Relaxed structures: Im-3m V(111) on P63/mmc Sm(0001)

3 cells of V(111) on 4 of Sm(0001), with [11-2] along [11-20]; the film is strained by −0.5% and −0.5% in the plane and +0.8% along its normal. The learned potential PET-MAD placed the film on the substrate, for up to three pairs of terminations. DFT then relaxed up to 6 Å on each side of the interface, with the rest of the substrate held and the rest of the film rigid, and the same atoms of each slab alone.

The interface (Sm16V42), relaxed in r2SCAN+rVV10:
58
Lattice="7.2627 0 0 -3.6313 6.2897 0 0 0 34.56" pbc="T T F"
Sm 0.002 2.089 6.574
Sm 3.633 2.089 6.574
Sm -1.814 5.234 6.574
Sm 1.817 5.234 6.574
Sm 0.005 0.001 9.359
Sm 3.637 0.001 9.359
Sm -1.81 3.146 9.359
Sm 1.821 3.146 9.359
Sm 5.382 1.002 12.249
Sm 1.807 1.138 12.245
Sm 3.71 4.169 12.243
Sm 0.001 4.195 12.293
Sm 0.007 0.002 14.968
Sm -1.592 2.769 15.373
Sm 2.035 3.527 15.368
Sm -0.428 6.28 15.373
V 1.123 1.927 17.298
V 4.736 4.361 17.297
V 1.43 6.283 17.294
V 3.646 2.092 17.906
V 0.011 4.196 17.893
V 0.024 0.005 18.047
V 2.5 0.001 18.712
V -1.23 2.156 18.707
V 2.406 4.141 18.709
V 1.228 2.1 19.671
V -2.403 4.195 19.672
V 1.226 6.289 19.67
V 0.014 0.002 20.539
V 3.647 2.099 20.468
V 0.015 4.194 20.464
V -1.198 2.105 21.374
V 2.431 4.189 21.369
V -1.19 6.288 21.372
V 1.226 2.099 22.263
V -2.404 4.187 22.254
V 1.219 6.286 22.254
V 3.644 2.092 23.078
V 0.012 4.189 23.078
V -3.619 6.285 23.078
V -1.198 2.093 23.926
V 2.434 4.189 23.926
V -1.198 6.286 23.926
V 1.225 2.093 24.8
V -2.407 4.19 24.8
V 1.225 6.286 24.8
V 3.647 2.095 25.682
V 0.016 4.191 25.682
V -3.615 6.288 25.682
V -1.195 2.092 26.626
V 2.437 4.189 26.626
V -1.195 6.285 26.626
V 1.229 2.092 27.212
V -2.402 4.189 27.212
V 1.229 6.285 27.212
V 3.646 2.095 28.004
V 0.014 4.191 28.004
V -3.617 6.288 28.004

The strained slab of Im-3m V(111) alone (V42), relaxed in r2SCAN+rVV10:
42
Lattice="7.2627 0 0 -3.6313 6.2897 0 0 0 24" pbc="T T F"
V 4.874 0.006 6.695
V 1.24 2.103 6.695
V -2.389 4.196 6.695
V 0.031 0.006 7.428
V 3.662 2.102 7.428
V 0.031 4.199 7.429
V 2.451 0.007 8.084
V -1.18 2.103 8.084
V 2.451 4.2 8.084
V 4.872 0.007 9.016
V 1.241 2.103 9.016
V -2.39 4.2 9.016
V 0.03 0.008 9.855
V 3.662 2.104 9.855
V 0.03 4.201 9.855
V 2.451 0.009 10.726
V -1.18 2.106 10.726
V 2.451 4.202 10.726
V 4.869 0.005 11.619
V 1.238 2.101 11.619
V -2.394 4.198 11.619
V 0.027 0.005 12.424
V 3.658 2.102 12.424
V 0.027 4.198 12.424
V 2.448 0.006 13.272
V -1.183 2.102 13.272
V 2.448 4.199 13.272
V 4.87 0.006 14.147
V 1.239 2.102 14.147
V -2.392 4.199 14.147
V 0.03 0.007 15.029
V 3.662 2.104 15.029
V 0.03 4.2 15.029
V 2.451 0.005 15.973
V -1.18 2.101 15.973
V 2.451 4.198 15.973
V 4.875 0.005 16.558
V 1.244 2.101 16.558
V -2.388 4.198 16.558
V 0.029 0.007 17.351
V 3.66 2.104 17.351
V 0.029 4.2 17.351
